Relaxed surfaces of La3Mg7In4 (Immm)

Miller indices refer to the conventional cell with roughly a = 4.8 Å, b = 10.9 Å, c = 14.1 Å. A slab's termination, or an adsorbate's site, needn't be the most stable one. Unless it was free, the lattice is the bulk crystal's, which may come from another functional.

A (132) slab (32 In, 24 La and 56 Mg atoms), relaxed in r2SCAN+rVV10:
112
Lattice="15.0449 0 0 0.8472 18.4265 0 0 0 26.2466" pbc="T T F"
In 11.668 0.332 8.344
Mg 9.383 8.02 8.306
La 15.827 18.285 8.283
Mg 9.953 17.471 8.356
In 11.809 9.558 8.629
In 1.253 2.829 8.895
In 1.776 12.127 8.917
Mg 12.203 6.59 9.036
Mg 4.171 13.643 9.023
Mg 12.768 15.887 8.969
Mg 3.649 4.357 9.085
Mg 9.405 5.056 9.114
Mg 9.902 14.449 9.057
La 6.155 6.85 9.185
Mg 7.287 12.652 9.19
Mg 0.785 14.886 9.181
La 6.601 16.085 9.212
Mg 6.804 3.378 9.35
Mg 0.357 5.697 9.253
La 13.498 12.272 9.331
In 3.306 16.445 9.365
La 12.998 3.12 9.482
In 2.923 7.215 9.482
In 7.613 9.828 9.76
In 7.137 0.598 9.889
Mg 9.698 1.983 9.907
Mg 10.021 11.462 9.916
La 4.324 10.298 10.441
La 3.814 1.049 10.588
Mg 13.575 8.968 10.704
Mg 13.699 18.341 10.928
In 0.87 10.567 11.094
In 0.33 1.45 11.263
In 5.7 13.362 11.53
In 5.163 4.14 11.63
La 10.159 8.025 11.58
Mg 8.31 14.603 11.635
Mg 7.791 5.473 11.707
Mg 13.561 6.14 11.709
Mg 11.384 13.806 11.736
Mg 14.038 15.401 11.717
Mg 1.595 17.013 11.691
La 10.519 17.246 11.689
Mg 10.85 4.578 11.799
Mg 1.195 7.725 11.751
Mg 4.576 16.157 12.007
Mg 4.217 7.009 12.074
In 6.808 8.329 12.101
La 2.348 13.538 12.1
La 1.845 4.349 12.175
In 7.154 17.472 12.163
In 11.738 10.943 12.259
In 11.206 1.807 12.487
Mg 14.157 12.525 12.64
Mg 13.631 3.35 12.796
La 7.808 2.214 13.092
La 8.267 11.392 13.155
Mg 2.444 10.255 13.451
Mg 1.919 1.08 13.606
In 4.869 11.798 13.76
In 4.337 2.662 13.988
La 13.727 0.067 14.147
In 9.267 5.276 14.146
La 14.23 9.256 14.072
In 9.769 14.56 14.084
Mg 11.859 6.596 14.172
Mg 12.346 15.874 14.239
Mg 5.225 9.027 14.448
Mg 14.881 5.88 14.495
Mg 2.514 7.465 14.538
Mg 8.284 8.133 14.539
Mg 2.885 16.631 14.53
Mg 5.539 18.225 14.51
In 10.912 9.465 14.616
La 6.403 14.785 14.558
Mg 15.327 15.019 14.556
Mg 8.612 17.429 14.612
In 10.375 0.243 14.716
La 5.916 5.58 14.666
In 0.7 12.155 14.984
In 0.161 3.038 15.152
Mg 3.223 13.691 15.318
Mg 2.5 4.637 15.542
La 12.261 12.556 15.658
La 11.751 3.307 15.806
Mg 6.054 2.143 16.33
Mg 6.378 11.622 16.34
In 8.938 13.007 16.357
In 8.462 3.777 16.487
In 13.152 6.391 16.764
La 3.077 10.485 16.765
La 2.577 1.333 16.916
Mg 9.271 10.227 16.897
In 13.617 15.587 16.881
Mg 0.673 7.908 16.993
La 10.321 15.947 17.034
Mg 8.788 0.953 17.057
La 9.92 6.755 17.062
Mg 6.67 8.549 17.132
Mg 1.092 17.146 17.065
Mg 3.873 7.016 17.21
Mg 12.426 9.249 17.162
Mg 7.02 17.583 17.189
Mg 12.752 18.389 17.223
In 14.299 1.479 17.33
Mg 4.155 16.145 17.277
In 14.823 10.777 17.351
In 4.267 4.047 17.617
Mg 6.692 5.586 17.941
In 4.408 13.274 17.903
Mg 6.969 14.56 17.891
La 1.095 13.747 17.963

A (112) slab (24 In, 18 La and 42 Mg atoms), relaxed in r2SCAN+rVV10:
84
Lattice="11.496 0 0 4.4114 17.0312 0 0 0 26.9036" pbc="T T F"
Mg 5.709 4.192 8.272
Mg 5.356 7.239 8.278
Mg 13.094 15.359 8.285
La 8.809 2.164 8.388
La 5.447 10.724 8.373
In 0.69 2.218 8.464
In 8.805 10.961 8.465
Mg 8.209 5.751 8.981
Mg 4.415 14.001 9.162
Mg 11 4.739 9.443
In 7.619 8.578 9.528
Mg 11.141 12.263 9.514
Mg 7.361 13.331 9.509
In 15.362 16.891 9.504
Mg 2.938 3.632 9.621
In 3.079 8.464 9.643
In 10.999 16.81 9.615
La 3.077 0.026 9.746
La 11.071 8.56 9.739
Mg 14.172 11.219 10.343
Mg 6.123 2.397 10.561
In 1.785 6.128 10.747
In 9.727 14.545 10.79
La 5.189 5.772 11.347
Mg 8.775 0.88 11.385
Mg 5.327 9.383 11.383
La 13.186 14.347 11.435
Mg 8.592 4.023 11.591
Mg 5.149 12.501 11.715
La 11.898 2.286 11.922
Mg 8.354 7.22 11.902
La 8.469 10.942 11.926
Mg 4.853 15.64 11.852
In 11.908 10.954 12.133
In 3.798 2.354 12.157
Mg 11.03 5.769 12.589
Mg 7.543 14.26 12.667
In 10.59 8.6 13.147
In 2.548 0.006 13.195
Mg 2.433 4.761 13.284
Mg 10.479 13.3 13.345
La 2.603 8.307 13.452
La 10.556 16.822 13.452
Mg 6.222 3.314 13.559
Mg 14.268 11.852 13.619
In 14.153 16.607 13.709
In 6.112 8.013 13.757
Mg 9.158 2.353 14.237
Mg 5.671 10.844 14.314
In 12.903 14.259 14.747
In 4.793 5.659 14.771
La 8.232 5.672 14.978
Mg 8.348 9.393 15.001
La 4.804 14.327 14.982
Mg 0.353 0.973 15.052
Mg 11.553 4.112 15.188
Mg 8.11 12.591 15.312
La 3.516 2.266 15.468
Mg 11.375 7.23 15.52
Mg 7.927 15.733 15.518
La 11.512 10.841 15.557
In 6.975 2.068 16.113
In 3.421 10.485 16.156
Mg 10.578 14.216 16.343
Mg 2.529 5.394 16.561
La 5.63 8.053 17.165
La 13.625 16.587 17.157
In 2.127 8.149 17.261
Mg 13.764 12.981 17.283
In 10.113 16.834 17.288
Mg 9.34 3.282 17.394
Mg 5.561 4.35 17.39
In 9.083 8.035 17.375
In 5.751 16.753 17.4
Mg 5.701 11.875 17.46
Mg 0.79 2.612 17.742
Mg 8.493 10.862 17.923
In 7.897 5.653 18.438
In 4.516 14.395 18.44
La 11.254 5.889 18.53
La 7.893 14.449 18.516
Mg 3.608 1.254 18.618
Mg 11.346 9.374 18.626
Mg 10.993 12.421 18.631

A (132) slab (16 In, 12 La and 28 Mg atoms), relaxed in r2SCAN+rVV10 with the first 24 atoms held:
56
Lattice="9.223 0 0 -0.691 15.029 0 0 0 25.8809" pbc="T T F"
In 7.716 0.349 11.027
In 4.798 5.139 11.533
La 0.664 9.839 11.584
Mg 1.281 0.839 11.656
Mg 3.325 7.608 11.671
Mg 2.351 13.302 11.797
Mg 2.068 3.967 11.924
Mg 4.112 10.736 11.939
La 4.729 1.736 12.011
In 0.595 6.436 12.062
In 6.901 11.226 12.568
Mg 5.319 13.624 12.758
La 6.67 7.717 13.123
Mg 8.02 1.809 13.489
In 6.439 4.207 13.678
In 3.522 8.997 14.185
La -0.612 13.697 14.236
Mg 0.005 4.698 14.307
Mg 2.048 11.467 14.322
Mg 1.766 2.131 14.449
Mg 0.792 7.825 14.576
Mg 2.835 14.594 14.591
La 3.452 5.594 14.663
In 8.541 10.295 14.713
La 0.071 0.01 8.162
Mg 0.474 9.264 8.306
In 8.217 11.718 8.332
In 6.227 1.214 8.743
Mg 1.83 12.161 8.936
Mg 4.563 3.551 9.042
La 2 5.952 9.099
Mg 3.455 0.191 9.174
Mg 3.538 9.386 9.189
In 1.762 2.631 9.313
Mg 5.418 6.838 9.278
La 5.354 12.91 9.408
In 8.209 7.209 9.798
Mg 6.685 9.715 9.954
La 7.936 3.848 10.476
Mg 8.61 12.95 10.908
In 6.321 0.058 15.19
Mg 4.666 2.393 15.423
La 5.373 11.615 15.763
Mg 6.742 5.807 16.213
In 5.111 8.223 16.46
La 7.93 2.525 16.864
In 2.232 12.798 16.857
Mg 7.895 8.645 17.009
Mg 1.487 0.355 17.051
Mg 0.501 6.115 17.088
Mg 2.173 3.458 17.202
La 2.095 9.518 17.156
Mg -0.53 11.78 17.275
In 7.244 14.23 17.394
In 5.082 3.925 17.768
Mg 3.495 6.298 17.963

A (001) slab (20 In, 15 La and 35 Mg atoms), relaxed in r2SCAN+rVV10:
70
Lattice="10.5938 0 0 0 14.2995 0 0 0 25.3452" pbc="T T F"
Mg 2.36 5.239 7.631
Mg 8.234 5.239 7.631
Mg 2.36 9.061 7.631
Mg 8.234 9.061 7.631
In 1.558 2.379 7.704
In 9.036 2.379 7.704
In 1.558 11.921 7.704
In 9.036 11.921 7.704
Mg 3.31 0 7.764
Mg 7.284 0 7.764
La 5.297 3.014 7.859
La 5.297 11.286 7.859
Mg 0 7.15 8.096
La 5.297 7.15 8.158
La 0 0 10.006
Mg 5.297 0 10.148
La 0 4.103 10.214
In 3.834 4.868 10.214
In 6.76 4.868 10.214
In 3.834 9.431 10.214
In 6.76 9.431 10.214
La 0 10.197 10.214
Mg 2.963 2.007 10.256
Mg 7.631 2.007 10.256
Mg 2.043 7.15 10.306
Mg 8.551 7.15 10.306
Mg 2.963 12.292 10.256
Mg 7.631 12.292 10.256
Mg 3.418 0 12.673
Mg 7.176 0 12.673
In 1.416 2.13 12.673
In 9.177 2.13 12.673
La 5.297 2.979 12.673
Mg 2.301 4.988 12.673
Mg 8.293 4.988 12.673
Mg 0 7.15 12.673
La 5.297 7.15 12.673
Mg 2.301 9.312 12.673
Mg 8.293 9.312 12.673
La 5.297 11.32 12.673
In 1.416 12.17 12.673
In 9.177 12.17 12.673
Mg 2.043 7.15 15.039
Mg 8.551 7.15 15.039
Mg 2.963 2.007 15.089
Mg 7.631 2.007 15.089
La 0 4.103 15.131
In 3.834 4.868 15.131
In 6.76 4.868 15.131
In 3.834 9.431 15.131
In 6.76 9.431 15.131
La 0 10.197 15.131
Mg 2.963 12.292 15.089
Mg 7.631 12.292 15.089
Mg 5.297 0 15.198
La 0 0 15.339
Mg 0 7.15 17.249
La 5.297 7.15 17.188
La 5.297 3.014 17.486
La 5.297 11.286 17.486
Mg 3.31 0 17.581
Mg 7.284 0 17.581
In 1.558 2.379 17.642
In 9.036 2.379 17.642
In 1.558 11.921 17.642
In 9.036 11.921 17.642
Mg 2.36 5.239 17.714
Mg 8.234 5.239 17.714
Mg 2.36 9.061 17.714
Mg 8.234 9.061 17.714

A (121) slab (12 In, 9 La and 21 Mg atoms), relaxed in r2SCAN+rVV10:
42
Lattice="9.223 0 0 0.5856 11.4811 0 0 0 25.4586" pbc="T T F"
Mg 3.353 6.251 7.849
In 0.597 5.298 8.02
Mg 7.833 0.465 8.373
La 0.764 8.541 8.433
Mg 4.194 9.354 8.775
In 6.38 2.961 8.914
Mg 1.706 0.338 9.209
In 6.964 9.63 9.402
La 6.778 6.257 9.455
Mg 9.265 3.001 9.676
Mg 4.834 0.559 9.974
La 3.485 3.8 10.283
In 3.598 7.186 10.623
Mg 0.828 5.975 10.812
Mg 2.11 9.587 11.303
In 8.59 8.409 11.452
La 8.069 0.326 11.68
Mg 6.798 3.602 11.727
Mg 2.261 1.128 12.156
In 5.152 5.869 12.647
Mg 0.489 3.684 12.729
La 5.393 9.425 12.729
In 5.049 1.499 12.811
Mg 7.94 6.24 13.303
Mg 3.403 3.766 13.732
La 2.132 7.043 13.779
In 2.196 10.441 14.006
Mg 8.676 9.262 14.156
Mg 0.15 1.394 14.647
In 6.603 0.183 14.836
La 6.716 3.568 15.176
Mg 5.367 6.81 15.485
Mg 0.935 4.368 15.782
La 3.423 1.112 16.004
In 3.822 9.22 16.057
Mg 8.495 7.03 16.25
In 3.82 4.408 16.545
Mg 6.592 9.496 16.683
La 0.799 10.309 17.026
Mg 2.368 6.903 17.086
In 0.381 2.071 17.439
Mg 6.848 1.117 17.609
